NaCdCl3 (R-3)

This crystal was modelled from NaCdBr3 (R-3; itself a constructed crystal) by replacing Br by Cl.

PBEsol: plane-wave DFT (VASP), gave the structure
HSE06: hybrid DFT (VASP), at the PBEsol geometry
MACE-MPA-0: machine-learned potential, relaxed for itself
HLE17: meta-GGA DFT (VASP), at the PBEsol geometry

Computing times, on virtual CPUs of a shared Intel Xeon server
Method | k-points | One run
PBEsol (VASP) | 5×5×5 | 2.4 min on 1 CPU
HLE17 (VASP) | 5×5×5 | 5.7 min on 1 CPU
DD-PBE0 (VASP) | 3×3×3 | 3 min on 12 CPUs
HSE06 (VASP) | 3×3×3 | 1.9 min on 12 CPUs
MACE-MPA-0 | n/a | under 1 s on 1 CPU
One run is the wall time to compute the 10-atom cell from scratch, at fixed geometry with those k-points, plus any analysis of its bands, orbitals and charges, which differs between methods. One run of DD-PBE0 (VASP) leaves out the run for its permittivity. Semilocal runs correct the energies, forces and stresses of HSE06 (VASP) for a coarse k-mesh, and a single run's time leaves them out.

HLE17 is the meta-GGA TPSS with its exchange raised by a quarter and its correlation halved, for band gaps. The HSE06 k-mesh is coarse, which can put its gap about 0.05 eV off.

data_NaCdCl3
_symmetry_space_group_name_H-M 'R-3'
_symmetry_Int_Tables_number 148
_cell_length_a 6.75
_cell_length_b 6.75
_cell_length_c 18.573
_cell_angle_alpha 90
_cell_angle_beta 90
_cell_angle_gamma 120
loop_
_atom_site_label
_atom_site_fract_x
_atom_site_fract_y
_atom_site_fract_z
Na1 0 0 0.1456
Cl1 0.0226 0.3176 0.253
Cd1 0 0 0.3432

Na has 6 Cl at 2.74 to 2.88 Å; Cd has 6 Cl at 2.59 to 2.66 Å.

At 0 K, PBEsol finds no imaginary vibration at the zone centre.

Property | Method and value
Band gap (eV) | PBEsol gives 3.70, HSE06 gives 5.27, HLE17 gives 5.03
Formation energy (eV/atom) | PBEsol gives −1.406, MACE-MPA-0 gives −1.497
Volume per atom (Å³) | PBEsol gives 24.43, MACE-MPA-0 gives 25.89
Mean static permittivity | PBEsol gives 7.3
Bulk modulus (GPa) | PBEsol gives 29, MACE-MPA-0 gives 24
Harmonic-mean electron mass (m_e) | PBEsol gives 0.391, HSE06 gives 0.399, HLE17 gives 0.582

In PBEsol the gap is indirect; the valence edge is mainly Cl p; the conduction edge is mainly Cd s and Cl s. The hybrid DD-PBE0 in the program VASP disagrees on the band gap, giving 6.61 eV.